Relaxed structures from a DFT study of acac adsorbed on Si-terminated PtSi(011) (axes b < a < c)

They can include metastable forms and reference structures, such as a clean host or a free molecule. Learned potentials proposed many of the starting structures, and made any amorphous part.

A slab (C5H7O2Pt48Si48), relaxed in rev-vdW-DF2 with the first 48 atoms held:
110
Lattice="13.2958 0 0 -5.9615 11.8844 0 0 0 25" pbc="T T F"
Si 6.135 1.099 6
Si 12.101 1.52 6
Si 1.321 4.07 6
Si 7.286 4.491 6
Si -3.494 7.041 6
Si 2.472 7.462 6
Si 4.988 10.012 6
Si -2.342 10.433 6
Pt 3.877 0.831 6.859
Pt 8.06 2.352 6.859
Pt -0.938 3.802 6.859
Pt 3.245 5.323 6.859
Pt 7.544 6.773 6.859
Pt -1.569 8.294 6.859
Pt 2.729 9.744 6.859
Pt 6.912 11.265 6.859
Pt 10.164 0.376 7.21
Pt 1.167 1.826 7.21
Pt 5.35 3.347 7.21
Pt 9.648 4.797 7.21
Pt 0.535 6.318 7.21
Pt 4.834 7.768 7.21
Pt -4.279 9.289 7.21
Pt 0.019 10.739 7.21
Si 7.906 0.108 8.069
Si 10.422 2.658 8.069
Si 3.091 3.079 8.069
Si 5.607 5.629 8.069
Si -1.723 6.051 8.069
Si 0.793 8.601 8.069
Si 6.758 9.022 8.069
Si -4.021 11.572 8.069
Si 4.608 0.151 9.099
Si 7.124 2.701 9.099
Si -0.206 3.122 9.099
Si 2.31 5.672 9.099
Si 8.275 6.093 9.099
Si -2.505 8.643 9.099
Si 3.461 9.065 9.099
Si 5.977 11.615 9.099
Pt 0.567 0.984 9.958
Pt 4.866 2.433 9.958
Pt 9.049 3.955 9.958
Pt 0.051 5.405 9.958
Pt 4.234 6.926 9.958
Pt 8.533 8.376 9.958
Pt -0.58 9.897 9.958
Pt 3.719 11.347 9.958
Pt 6.943 0.466 10.266
Pt 11.195 1.964 10.264
Pt 2.136 3.442 10.266
Pt 6.353 4.942 10.264
Pt -2.682 6.41 10.277
Pt 1.547 7.911 10.268
Pt 5.802 9.382 10.262
Pt -3.268 10.885 10.267
Si 8.939 1.655 11.023
Si 2.837 1.3 11.128
Si -1.953 4.274 11.116
Si 4.121 4.613 11.121
Si 6.509 7.243 11.129
Si -0.686 7.583 11.126
Si 1.692 10.207 11.12
Si 7.796 10.548 11.126
Si -0.431 1.223 12.284
Si 5.492 1.638 12.276
Si 8.015 4.218 12.266
Si 0.719 4.625 12.288
Si 3.234 7.173 12.292
Si 9.196 7.576 12.295
Si -1.581 10.126 12.298
Si 4.403 10.53 12.285
Pt 10.515 0.965 13.003
Pt 1.535 2.431 13.049
Pt 5.707 3.95 13.049
Pt 0.918 6.936 13.049
Pt -3.907 9.892 13.043
Pt 7.807 1.908 13.079
Pt 9.999 5.361 13.094
Pt 5.209 8.367 13.067
Pt 0.387 11.33 13.091
Pt 3.573 0.422 13.212
Pt -1.231 3.409 13.213
Pt 3.013 4.873 13.203
Pt 7.237 6.375 13.222
Pt -1.807 7.816 13.205
Pt 2.43 9.372 13.232
Pt 6.692 10.817 13.211
Si 9.786 3.071 14.042
Si 2.66 11.704 14.066
Si 1.294 0.177 14.174
Si 3.804 2.718 14.186
Si -0.985 5.689 14.175
Si 4.947 6.104 14.182
Si 7.493 8.667 14.18
Si 0.128 9.069 14.171
O 9.495 2.885 15.718
O 2.825 11.866 15.772
H 7.695 4.866 15.86
C 8.388 2.951 16.446
H 0.5 10.805 16.606
C 7.916 0.457 16.655
C 7.94 4.323 16.796
C 7.71 1.817 16.903
H 8.767 4.883 17.262
H 7.061 4.329 17.45
C 1.155 11.301 17.352
H 6.897 2.029 17.599
H 1.819 10.516 17.743
H 0.536 11.709 18.159

A slab (C5H7O2Pt48Si48), relaxed in rev-vdW-DF2 with the first 48 atoms held:
110
Lattice="13.2958 0 0 -5.9615 11.8844 0 0 0 25" pbc="T T F"
Si 6.135 1.099 6
Si 12.101 1.52 6
Si 1.321 4.07 6
Si 7.286 4.491 6
Si -3.494 7.041 6
Si 2.472 7.462 6
Si 4.988 10.012 6
Si -2.342 10.433 6
Pt 3.877 0.831 6.859
Pt 8.06 2.352 6.859
Pt -0.938 3.802 6.859
Pt 3.245 5.323 6.859
Pt 7.544 6.773 6.859
Pt -1.569 8.294 6.859
Pt 2.729 9.744 6.859
Pt 6.912 11.265 6.859
Pt 10.164 0.376 7.21
Pt 1.167 1.826 7.21
Pt 5.35 3.347 7.21
Pt 9.648 4.797 7.21
Pt 0.535 6.318 7.21
Pt 4.834 7.768 7.21
Pt -4.279 9.289 7.21
Pt 0.019 10.739 7.21
Si 7.906 0.108 8.069
Si 10.422 2.658 8.069
Si 3.091 3.079 8.069
Si 5.607 5.629 8.069
Si -1.723 6.051 8.069
Si 0.793 8.601 8.069
Si 6.758 9.022 8.069
Si -4.021 11.572 8.069
Si 4.608 0.151 9.099
Si 7.124 2.701 9.099
Si -0.206 3.122 9.099
Si 2.31 5.672 9.099
Si 8.275 6.093 9.099
Si -2.505 8.643 9.099
Si 3.461 9.065 9.099
Si 5.977 11.615 9.099
Pt 0.567 0.984 9.958
Pt 4.866 2.433 9.958
Pt 9.049 3.955 9.958
Pt 0.051 5.405 9.958
Pt 4.234 6.926 9.958
Pt 8.533 8.376 9.958
Pt -0.58 9.897 9.958
Pt 3.719 11.347 9.958
Pt -3.287 10.885 10.229
Pt 6.952 0.473 10.269
Pt 11.171 1.967 10.265
Pt 2.138 3.438 10.269
Pt 6.359 4.933 10.271
Pt -2.683 6.416 10.259
Pt 1.541 7.901 10.261
Pt 5.813 9.412 10.252
Si 6.571 7.248 11.041
Si 2.85 1.288 11.12
Si 8.942 1.642 11.127
Si -1.975 4.274 11.116
Si 4.123 4.6 11.122
Si -0.695 7.573 11.11
Si 1.697 10.212 11.114
Si 7.8 10.537 11.199
Si -0.448 1.143 12.315
Si 5.542 1.659 12.292
Si 8.021 4.191 12.294
Si 0.705 4.58 12.289
Si 3.152 7.129 12.268
Si -1.535 10.137 12.283
Si 4.392 10.552 12.267
Si 9.142 7.633 12.393
Pt 5.143 8.309 12.841
Pt 10.531 0.947 13.046
Pt 1.524 2.382 13.044
Pt 10.003 5.404 13.027
Pt -3.81 9.934 12.954
Pt 5.689 3.953 13.103
Pt 7.211 6.38 13.126
Pt 0.878 6.891 13.052
Pt 0.409 11.348 13.063
Pt 3.621 0.459 13.215
Pt 7.837 1.908 13.212
Pt -1.252 3.361 13.182
Pt 3.014 4.853 13.228
Pt -1.791 7.824 13.188
Pt 2.412 9.333 13.191
Pt 6.709 10.696 13.337
Si 1.325 0.063 14.077
Si 4.975 6.134 14.094
Si 3.811 2.712 14.169
Si 9.771 3.15 14.155
Si -1.038 5.655 14.159
Si 0.134 9.068 14.164
Si 2.678 11.621 14.162
Si 6.782 8.574 14.65
O 8.243 8.506 15.532
O 4.94 6.584 15.68
C 5.755 7.737 16.121
H 3.998 9.013 16.127
H -3.214 6.871 16.584
C 8.116 7.683 16.644
C 4.796 8.695 16.816
C 6.882 7.262 16.979
H 5.331 9.593 17.166
C 9.413 7.378 17.3
H -3.377 8.306 17.609
H 4.335 8.202 17.687
H 6.701 6.621 17.844
H 9.267 6.735 18.176

A slab (C5H7O2Pt48Si48), relaxed in rev-vdW-DF2 with the first 48 atoms held:
110
Lattice="13.2958 0 0 -5.9615 11.8844 0 0 0 25" pbc="T T F"
Si 6.135 1.099 6
Si 12.101 1.52 6
Si 1.321 4.07 6
Si 7.286 4.491 6
Si -3.494 7.041 6
Si 2.472 7.462 6
Si 4.988 10.012 6
Si -2.342 10.433 6
Pt 3.877 0.831 6.859
Pt 8.06 2.352 6.859
Pt -0.938 3.802 6.859
Pt 3.245 5.323 6.859
Pt 7.544 6.773 6.859
Pt -1.569 8.294 6.859
Pt 2.729 9.744 6.859
Pt 6.912 11.265 6.859
Pt 10.164 0.376 7.21
Pt 1.167 1.826 7.21
Pt 5.35 3.347 7.21
Pt 9.648 4.797 7.21
Pt 0.535 6.318 7.21
Pt 4.834 7.768 7.21
Pt -4.279 9.289 7.21
Pt 0.019 10.739 7.21
Si 7.906 0.108 8.069
Si 10.422 2.658 8.069
Si 3.091 3.079 8.069
Si 5.607 5.629 8.069
Si -1.723 6.051 8.069
Si 0.793 8.601 8.069
Si 6.758 9.022 8.069
Si -4.021 11.572 8.069
Si 4.608 0.151 9.099
Si 7.124 2.701 9.099
Si -0.206 3.122 9.099
Si 2.31 5.672 9.099
Si 8.275 6.093 9.099
Si -2.505 8.643 9.099
Si 3.461 9.065 9.099
Si 5.977 11.615 9.099
Pt 0.567 0.984 9.958
Pt 4.866 2.433 9.958
Pt 9.049 3.955 9.958
Pt 0.051 5.405 9.958
Pt 4.234 6.926 9.958
Pt 8.533 8.376 9.958
Pt -0.58 9.897 9.958
Pt 3.719 11.347 9.958
Pt 6.963 0.458 10.228
Pt 11.17 1.967 10.269
Pt 2.13 3.435 10.262
Pt 6.36 4.941 10.269
Pt -2.682 6.41 10.271
Pt 1.566 7.93 10.252
Pt 5.804 9.382 10.265
Pt -3.265 10.878 10.259
Si -0.708 7.637 11.041
Si 2.84 1.29 11.11
Si 8.929 1.64 11.12
Si -1.978 4.263 11.123
Si 4.126 4.611 11.115
Si 6.513 7.244 11.127
Si 7.8 10.551 11.116
Si 1.68 10.211 11.198
Si -0.464 1.2 12.29
Si 5.507 1.69 12.283
Si 8.053 4.213 12.292
Si 0.718 4.532 12.269
Si 3.221 7.173 12.268
Si 9.203 7.565 12.293
Si 4.315 10.512 12.316
Si -1.519 10.112 12.39
Pt 0.879 6.839 12.844
Pt 10.501 0.946 13.045
Pt 5.178 8.355 13.046
Pt -3.897 9.881 13.027
Pt 0.385 11.45 12.952
Pt 1.524 2.392 13.053
Pt 5.719 3.97 13.064
Pt 10.037 5.374 13.102
Pt -1.771 7.824 13.125
Pt 3.554 0.424 13.188
Pt 7.841 1.959 13.215
Pt -1.254 3.388 13.23
Pt 3.019 4.857 13.192
Pt 7.245 6.377 13.212
Pt 6.659 10.789 13.181
Pt 2.309 9.309 13.337
Si -0.991 5.716 14.097
Si 2.555 11.614 14.077
Si 1.279 0.125 14.159
Si 3.803 2.702 14.164
Si 9.77 3.139 14.169
Si 4.945 6.121 14.163
Si 7.489 8.662 14.155
Si 0.368 8.435 14.643
O -0.333 9.72 15.524
O -0.582 5.899 15.684
H 2.01 6.17 16.143
C 0.072 7.15 16.119
C -1.027 9.244 16.631
H -2.616 10.657 16.559
C 1.358 6.739 16.825
C -0.865 7.95 16.966
H 1.909 7.627 17.173
C -1.872 10.278 17.28
H -1.261 11.139 17.593
H 1.125 6.108 17.698
H -1.369 7.505 17.827
H -2.393 9.867 18.154

A slab (C5H7O2Pt48Si48), relaxed in rev-vdW-DF2 with the first 48 atoms held:
110
Lattice="13.2958 0 0 -5.9615 11.8844 0 0 0 25" pbc="T T F"
Si 6.135 1.099 6
Si 12.101 1.52 6
Si 1.321 4.07 6
Si 7.286 4.491 6
Si -3.494 7.041 6
Si 2.472 7.462 6
Si 4.988 10.012 6
Si -2.342 10.433 6
Pt 3.877 0.831 6.859
Pt 8.06 2.352 6.859
Pt -0.938 3.802 6.859
Pt 3.245 5.323 6.859
Pt 7.544 6.773 6.859
Pt -1.569 8.294 6.859
Pt 2.729 9.744 6.859
Pt 6.912 11.265 6.859
Pt 10.164 0.376 7.21
Pt 1.167 1.826 7.21
Pt 5.35 3.347 7.21
Pt 9.648 4.797 7.21
Pt 0.535 6.318 7.21
Pt 4.834 7.768 7.21
Pt -4.279 9.289 7.21
Pt 0.019 10.739 7.21
Si 7.906 0.108 8.069
Si 10.422 2.658 8.069
Si 3.091 3.079 8.069
Si 5.607 5.629 8.069
Si -1.723 6.051 8.069
Si 0.793 8.601 8.069
Si 6.758 9.022 8.069
Si -4.021 11.572 8.069
Si 4.608 0.151 9.099
Si 7.124 2.701 9.099
Si -0.206 3.122 9.099
Si 2.31 5.672 9.099
Si 8.275 6.093 9.099
Si -2.505 8.643 9.099
Si 3.461 9.065 9.099
Si 5.977 11.615 9.099
Pt 0.567 0.984 9.958
Pt 4.866 2.433 9.958
Pt 9.049 3.955 9.958
Pt 0.051 5.405 9.958
Pt 4.234 6.926 9.958
Pt 8.533 8.376 9.958
Pt -0.58 9.897 9.958
Pt 3.719 11.347 9.958
Pt 6.938 0.488 10.264
Pt 11.173 1.962 10.277
Pt 2.139 3.445 10.267
Pt 6.36 4.938 10.266
Pt -2.678 6.415 10.268
Pt 1.544 7.9 10.266
Pt 5.81 9.38 10.264
Pt -3.27 10.878 10.262
Si 1.713 10.218 11.024
Si 2.838 1.299 11.125
Si 8.937 1.657 11.116
Si -1.969 4.272 11.126
Si 4.131 4.604 11.129
Si 6.516 7.237 11.121
Si -0.69 7.574 11.12
Si 7.796 10.551 11.129
Si -0.445 1.218 12.295
Si 5.527 1.648 12.284
Si 8.053 4.202 12.288
Si 0.705 4.612 12.298
Si 3.242 7.129 12.276
Si 9.202 7.592 12.292
Si -1.617 10.143 12.285
Si 4.417 10.541 12.267
Pt 1.539 2.428 13.043
Pt 5.725 3.947 13.048
Pt 10.029 5.417 13.049
Pt 5.213 8.358 13.049
Pt 0.389 11.318 13.003
Pt 10.51 0.943 13.094
Pt 0.899 6.911 13.09
Pt 2.446 9.32 13.08
Pt -3.912 9.893 13.067
Pt 3.575 0.432 13.21
Pt 7.839 1.914 13.213
Pt -1.259 3.375 13.205
Pt 3.016 4.869 13.212
Pt 7.245 6.363 13.203
Pt -1.768 7.86 13.232
Pt 6.694 10.812 13.222
Si 2.598 11.609 14.043
Si 0.213 9.111 14.065
Si 1.294 0.184 14.18
Si 3.819 2.722 14.174
Si 9.767 3.156 14.176
Si -1.007 5.666 14.171
Si 4.964 6.104 14.186
Si 7.479 8.644 14.181
O 2.562 11.267 15.719
O 0.285 9.329 15.771
H 5.14 10.547 15.869
C 3.116 10.307 16.449
H 0.379 6.777 16.604
C 1.097 8.766 16.656
C 4.542 10.523 16.802
C 2.405 9.193 16.906
H 4.669 11.513 17.268
C 0.527 7.584 17.352
H 4.939 9.741 17.458
H 2.958 8.563 17.603
H -0.474 7.824 17.741
H 1.169 7.213 18.158

A slab (C5H7O2Pt48Si48), relaxed in rev-vdW-DF2 with the first 48 atoms held:
110
Lattice="13.2958 0 0 -5.9615 11.8844 0 0 0 25" pbc="T T F"
Si 6.135 1.099 6
Si 12.101 1.52 6
Si 1.321 4.07 6
Si 7.286 4.491 6
Si -3.494 7.041 6
Si 2.472 7.462 6
Si 4.988 10.012 6
Si -2.342 10.433 6
Pt 3.877 0.831 6.859
Pt 8.06 2.352 6.859
Pt -0.938 3.802 6.859
Pt 3.245 5.323 6.859
Pt 7.544 6.773 6.859
Pt -1.569 8.294 6.859
Pt 2.729 9.744 6.859
Pt 6.912 11.265 6.859
Pt 10.164 0.376 7.21
Pt 1.167 1.826 7.21
Pt 5.35 3.347 7.21
Pt 9.648 4.797 7.21
Pt 0.535 6.318 7.21
Pt 4.834 7.768 7.21
Pt -4.279 9.289 7.21
Pt 0.019 10.739 7.21
Si 7.906 0.108 8.069
Si 10.422 2.658 8.069
Si 3.091 3.079 8.069
Si 5.607 5.629 8.069
Si -1.723 6.051 8.069
Si 0.793 8.601 8.069
Si 6.758 9.022 8.069
Si -4.021 11.572 8.069
Si 4.608 0.151 9.099
Si 7.124 2.701 9.099
Si -0.206 3.122 9.099
Si 2.31 5.672 9.099
Si 8.275 6.093 9.099
Si -2.505 8.643 9.099
Si 3.461 9.065 9.099
Si 5.977 11.615 9.099
Pt 0.567 0.984 9.958
Pt 4.866 2.433 9.958
Pt 9.049 3.955 9.958
Pt 0.051 5.405 9.958
Pt 4.234 6.926 9.958
Pt 8.533 8.376 9.958
Pt -0.58 9.897 9.958
Pt 3.719 11.347 9.958
Pt 5.818 9.388 10.233
Pt 6.941 0.49 10.284
Pt 11.166 1.967 10.28
Pt 2.14 3.442 10.269
Pt 6.365 4.93 10.289
Pt -2.683 6.414 10.262
Pt 1.535 7.904 10.252
Pt -3.261 10.882 10.261
Si 2.852 1.298 11.127
Si 8.928 1.665 11.134
Si -1.981 4.276 11.125
Si 4.137 4.591 11.124
Si 6.556 7.23 11.098
Si -0.7 7.585 11.118
Si 1.679 10.222 11.07
Si 7.804 10.555 11.119
Si 3.194 7.152 12.235
Si 4.396 10.562 12.241
Si -0.444 1.222 12.288
Si 5.545 1.669 12.321
Si 8.008 4.205 12.309
Si 0.699 4.603 12.281
Si 9.185 7.597 12.297
Si -1.563 10.143 12.303
Pt 5.21 8.369 12.905
Pt 1.539 2.434 13.032
Pt 9.999 5.408 13.046
Pt 0.886 6.903 13.039
Pt -3.899 9.909 13.043
Pt 10.518 0.95 13.094
Pt 2.393 9.322 13.123
Pt 0.408 11.339 13.116
Pt 3.592 0.434 13.212
Pt -1.262 3.378 13.197
Pt 5.689 3.972 13.161
Pt 3.017 4.888 13.206
Pt 7.231 6.4 13.246
Pt -1.805 7.839 13.199
Pt 6.691 10.811 13.201
Pt 7.846 1.92 13.252
Si 4.931 6.223 14.093
Si 2.683 11.595 14.083
Si 1.302 0.179 14.167
Si 3.789 2.715 14.182
Si 9.766 3.167 14.176
Si -1.025 5.677 14.168
Si 7.487 8.678 14.175
Si 0.116 9.07 14.18
H 4.486 9.23 15.23
O 4.456 6.738 15.671
O 2.939 11.21 15.763
C 3.671 8.955 15.908
H 1.979 6.196 16.056
C 3.544 7.587 16.16
C 2.902 10.034 16.387
C 2.398 6.896 16.806
H 1.602 7.572 17.13
H 1.009 10.023 17.365
C 2.081 10.064 17.629
H 2.743 6.281 17.652
H 2.244 11.031 18.128
H 2.32 9.247 18.317
